Relaxed structures: Pm-3m CsPbBr3(100) on Fd-3m Si(100)

2 cells of CsPbBr3(100) on 5 of Si(100), with [01-1] along [01-3]; the film is strained by +3.3% and +3.3% in the plane and −0.9% along its normal. The learned potential PET-MAD placed the film on the substrate, for up to three pairs of terminations. DFT then relaxed up to 6 Å on each side of the interface, with the rest of the substrate held and the rest of the film rigid, and the same atoms of each slab alone.

The interface (24 Br, 8 Cs, 10 H, 8 Pb and 85 Si atoms), relaxed in r2SCAN+rVV10:
135
Lattice="3.8403 7.6806 0 -7.6806 3.8403 0 0 0 60.48" pbc="T T F"
H -1.918 1.659 7.404
H -5.758 5.5 7.404
H -1.918 5.5 7.404
H 1.923 5.5 7.404
H -1.918 9.34 7.404
H -5.766 3.691 8.554
H -1.926 3.691 8.554
H -5.766 7.531 8.554
H -1.926 7.531 8.554
H 1.915 7.531 8.554
Si -1.92 2.223 8.778
Si -5.761 6.063 8.778
Si -1.92 6.063 8.778
Si 1.92 6.063 8.778
Si -1.92 9.904 8.778
Si -0.001 1.895 10.069
Si -3.842 5.736 10.069
Si -0.001 5.736 10.069
Si -3.842 9.576 10.069
Si -0.001 9.576 10.069
Si -3.84 3.818 11.425
Si 0 3.818 11.425
Si -3.84 7.658 11.425
Si 0 7.658 11.425
Si -3.84 11.498 11.425
Si -5.761 3.842 12.781
Si -1.921 3.842 12.781
Si 1.92 3.842 12.781
Si -1.921 7.683 12.781
Si 1.92 7.683 12.781
Si -1.92 1.92 14.136
Si -5.76 5.76 14.136
Si -1.92 5.76 14.136
Si 1.92 5.76 14.136
Si -1.92 9.601 14.136
Si -3.84 1.92 15.494
Si 0 1.92 15.494
Si -3.84 5.76 15.494
Si 0 5.76 15.494
Si -3.84 9.601 15.494
Si 0 0 16.852
Si -3.84 3.84 16.852
Si 0 3.84 16.852
Si -3.84 7.681 16.852
Si 0 7.681 16.852
Si -5.76 3.84 18.209
Si -1.92 3.84 18.209
Si 1.92 3.84 18.209
Si -1.92 7.681 18.209
Si 1.92 7.681 18.209
Si -1.92 1.92 19.567
Si -5.76 5.76 19.567
Si -1.92 5.76 19.567
Si 1.92 5.76 19.567
Si -1.92 9.601 19.567
Si -3.84 1.92 20.925
Si 0 1.92 20.925
Si -3.84 5.76 20.925
Si 0 5.76 20.925
Si -3.84 9.601 20.925
Si 0 0 22.283
Si -3.84 3.84 22.283
Si 0 3.84 22.283
Si -3.84 7.681 22.283
Si 0 7.681 22.283
Si -5.76 3.84 23.64
Si -1.92 3.84 23.64
Si 1.92 3.84 23.64
Si -1.92 7.681 23.64
Si 1.92 7.681 23.64
Si -1.92 1.92 24.998
Si -5.76 5.76 24.998
Si -1.92 5.76 24.998
Si 1.92 5.76 24.998
Si -1.92 9.601 24.998
Si -3.832 5.812 26.331
Si -0.005 9.526 26.343
Si -0.002 1.935 26.398
Si -0.004 5.691 26.359
Si -3.843 9.668 26.355
Si -3.833 3.832 27.566
Si -0.029 7.572 27.72
Si -3.811 7.761 27.69
Si -0.02 0.039 27.79
Si -0.032 3.824 27.822
Si -5.67 3.785 29.003
Si -2.056 3.855 29.09
Si 1.858 7.633 29.137
Si -1.929 7.676 29.112
Si -5.71 7.754 29.088
Si -4.994 5.762 30.085
Si -2.758 1.908 30.244
Si -2.604 5.76 30.369
Si -1.339 9.593 30.364
Si 2.309 5.766 30.52
Br 0.622 5.747 32.12
Br -5.867 5.774 32.297
Pb -3.231 10.25 32.317
Br -1.886 2 32.411
Pb -2.91 5.064 33.066
Br -2.818 7.815 33.888
Br -0.89 4.886 35.416
Br -3.521 11.329 35.525
Cs 0.493 8.472 35.764
Cs -5.537 6.901 36.084
Br -0.533 2.165 38.368
Br -4.373 4.085 38.368
Pb -1.493 5.045 38.368
Br 1.387 6.005 38.368
Br -2.453 7.925 38.368
Pb -3.413 10.806 38.368
Br -1.493 5.045 41.282
Cs -5.334 6.965 41.282
Cs 0.427 8.886 41.282
Br -3.413 10.806 41.282
Br -0.533 2.165 44.196
Br -4.373 4.085 44.196
Pb -1.493 5.045 44.196
Br 1.387 6.005 44.196
Br -2.453 7.925 44.196
Pb -3.413 10.806 44.196
Br -1.493 5.045 47.109
Cs -5.334 6.965 47.109
Cs 0.427 8.886 47.109
Br -3.413 10.806 47.109
Br -0.54 2.156 50.02
Br -4.382 4.077 50.019
Br 1.379 5.998 50.019
Br -2.461 7.916 50.02
Pb -1.505 5.044 50.171
Pb -3.425 10.804 50.171
Cs -5.33 6.964 52.353
Cs 0.43 8.884 52.353
Br -1.521 5.034 53.04
Br -3.441 10.794 53.04

The strained slab of Pm-3m CsPbBr3(100) alone (24 Br, 8 Cs and 8 Pb atoms), relaxed in r2SCAN+rVV10:
40
Lattice="3.8403 7.6806 0 -7.6806 3.8403 0 0 0 33.6" pbc="T T F"
Br -0.599 2.035 6.617
Pb -1.679 5.127 6.641
Pb -3.596 10.857 6.588
Br -4.348 4.137 6.933
Br 1.423 6.012 6.992
Br -2.462 7.803 7.275
Cs 0.527 8.903 9.347
Br -1.3 4.595 9.365
Cs -5.477 6.867 9.352
Br -3.384 11.027 9.368
Br -0.561 2.159 12.34
Br -4.401 4.079 12.34
Pb -1.521 5.039 12.34
Br 1.359 5.999 12.34
Br -2.481 7.919 12.34
Pb -3.441 10.8 12.34
Br -1.521 5.039 15.253
Cs -5.361 6.959 15.253
Cs 0.399 8.88 15.253
Br -3.441 10.8 15.253
Br -0.561 2.159 18.167
Br -4.401 4.079 18.167
Pb -1.521 5.039 18.167
Br 1.359 5.999 18.167
Br -2.481 7.919 18.167
Pb -3.441 10.8 18.167
Br -1.521 5.039 21.081
Cs -5.361 6.959 21.081
Cs 0.399 8.88 21.081
Br -3.441 10.8 21.081
Br -0.568 2.15 23.992
Br -4.41 4.072 23.99
Br 1.351 5.992 23.99
Br -2.488 7.91 23.992
Pb -1.532 5.038 24.143
Pb -3.453 10.798 24.143
Cs -5.358 6.958 26.325
Cs 0.403 8.878 26.325
Br -1.549 5.028 27.012
Br -3.469 10.788 27.012

The interface (24 Br, 8 Cs, 10 H, 8 Pb and 85 Si atoms), relaxed in r2SCAN+rVV10:
135
Lattice="3.8403 7.6806 0 -7.6806 3.8403 0 0 0 60.48" pbc="T T F"
H -1.918 1.659 7.63
H -5.758 5.5 7.63
H -1.918 5.5 7.63
H 1.923 5.5 7.63
H -1.918 9.34 7.63
H -5.766 3.691 8.78
H -1.926 3.691 8.78
H -5.766 7.531 8.78
H -1.926 7.531 8.78
H 1.915 7.531 8.78
Si -1.92 2.223 9.004
Si -5.761 6.063 9.004
Si -1.92 6.063 9.004
Si 1.92 6.063 9.004
Si -1.92 9.904 9.004
Si -0.001 1.895 10.295
Si -3.842 5.736 10.295
Si -0.001 5.736 10.295
Si -3.842 9.576 10.295
Si -0.001 9.576 10.295
Si -3.84 3.818 11.652
Si 0 3.818 11.652
Si -3.84 7.658 11.652
Si 0 7.658 11.652
Si -3.84 11.498 11.652
Si -5.761 3.842 13.008
Si -1.921 3.842 13.008
Si 1.92 3.842 13.008
Si -1.921 7.683 13.008
Si 1.92 7.683 13.008
Si -1.92 1.92 14.362
Si -5.76 5.76 14.362
Si -1.92 5.76 14.362
Si 1.92 5.76 14.362
Si -1.92 9.601 14.362
Si -3.84 1.92 15.72
Si 0 1.92 15.72
Si -3.84 5.76 15.72
Si 0 5.76 15.72
Si -3.84 9.601 15.72
Si 0 0 17.078
Si -3.84 3.84 17.078
Si 0 3.84 17.078
Si -3.84 7.681 17.078
Si 0 7.681 17.078
Si -5.76 3.84 18.435
Si -1.92 3.84 18.435
Si 1.92 3.84 18.435
Si -1.92 7.681 18.435
Si 1.92 7.681 18.435
Si -1.92 1.92 19.793
Si -5.76 5.76 19.793
Si -1.92 5.76 19.793
Si 1.92 5.76 19.793
Si -1.92 9.601 19.793
Si -3.84 1.92 21.151
Si 0 1.92 21.151
Si -3.84 5.76 21.151
Si 0 5.76 21.151
Si -3.84 9.601 21.151
Si 0 0 22.509
Si -3.84 3.84 22.509
Si 0 3.84 22.509
Si -3.84 7.681 22.509
Si 0 7.681 22.509
Si -5.76 3.84 23.866
Si -1.92 3.84 23.866
Si 1.92 3.84 23.866
Si -1.92 7.681 23.866
Si 1.92 7.681 23.866
Si -1.92 1.92 25.224
Si -5.76 5.76 25.224
Si -1.92 5.76 25.224
Si 1.92 5.76 25.224
Si -1.92 9.601 25.224
Si 0.003 1.861 26.558
Si -3.836 2.014 26.582
Si -3.839 5.758 26.631
Si -0.003 5.811 26.561
Si -3.846 9.524 26.587
Si -0.018 3.837 27.827
Si -0.025 7.781 27.893
Si -3.825 11.43 27.91
Si -3.836 7.647 28.047
Si -3.865 3.876 28.066
Si 1.837 3.694 29.315
Si -1.83 3.921 29.322
Si 1.925 7.722 29.255
Si -5.859 3.829 29.396
Si -1.858 7.711 29.368
Si 0.937 5.721 29.973
Si -1.066 1.951 30.381
Si -1.315 9.606 30.646
Si -1.286 5.795 30.686
Si -6.386 5.741 30.764
Br -3.11 9.335 32.469
Br -1.894 1.914 32.642
Cs -4.276 4.431 33.285
Cs 1.248 6.268 33.543
Pb -2.548 8.398 35.344
Pb -0.623 2.516 35.402
Br -5.364 7.291 35.643
Br -1.562 5.386 35.682
Br 0.342 9.266 35.865
Br -3.514 11.17 35.862
Br -0.625 2.544 38.288
Cs -4.465 4.464 38.288
Cs 1.295 6.384 38.288
Br -2.545 8.304 38.288
Pb -0.625 2.544 41.202
Br -1.585 5.424 41.202
Br -5.425 7.344 41.202
Pb -2.545 8.304 41.202
Br 0.335 9.264 41.202
Br -3.505 11.184 41.202
Br -0.625 2.544 44.115
Cs -4.465 4.464 44.115
Cs 1.295 6.384 44.115
Br -2.545 8.304 44.115
Pb -0.625 2.544 47.029
Br -1.585 5.424 47.029
Br -5.425 7.344 47.029
Pb -2.545 8.304 47.029
Br 0.335 9.264 47.029
Br -3.505 11.184 47.029
Br -0.447 2.391 50.006
Cs -4.476 4.485 50.04
Cs 1.284 6.405 50.04
Br -2.367 8.152 50.006
Br -1.575 5.299 52.418
Br -5.368 7.393 52.428
Br 0.393 9.313 52.428
Br -3.495 11.059 52.418
Pb -0.776 2.599 52.777
Pb -2.696 8.36 52.777

The strained slab of Pm-3m CsPbBr3(100) alone (24 Br, 8 Cs and 8 Pb atoms), relaxed in r2SCAN+rVV10:
40
Lattice="3.8403 7.6806 0 -7.6806 3.8403 0 0 0 33.6" pbc="T T F"
Br -0.495 2.956 6.629
Br -3.029 8.036 6.639
Cs -4.283 4.633 7.366
Cs 1.379 6.074 7.367
Br 0.365 9.194 9.377
Pb -0.617 2.55 9.473
Pb -2.557 8.29 9.479
Br -3.431 11.197 9.476
Br -1.559 5.427 9.766
Br -5.412 7.31 9.859
Br -0.646 2.557 12.505
Cs -4.486 4.477 12.505
Cs 1.274 6.397 12.505
Br -2.566 8.317 12.505
Pb -0.646 2.557 15.418
Br -1.606 5.437 15.418
Br -5.446 7.357 15.418
Pb -2.566 8.317 15.418
Br 0.314 9.277 15.418
Br -3.526 11.197 15.418
Br -0.646 2.557 18.332
Cs -4.486 4.477 18.332
Cs 1.274 6.397 18.332
Br -2.566 8.317 18.332
Pb -0.646 2.557 21.245
Br -1.606 5.437 21.245
Br -5.446 7.357 21.245
Pb -2.566 8.317 21.245
Br 0.314 9.277 21.245
Br -3.526 11.197 21.245
Br -0.468 2.404 24.222
Br -2.388 8.165 24.222
Cs -4.497 4.498 24.256
Cs 1.263 6.418 24.256
Br -1.596 5.312 26.634
Br -5.389 7.406 26.644
Br 0.372 9.327 26.644
Br -3.516 11.072 26.634
Pb -0.797 2.612 26.994
Pb -2.717 8.373 26.994
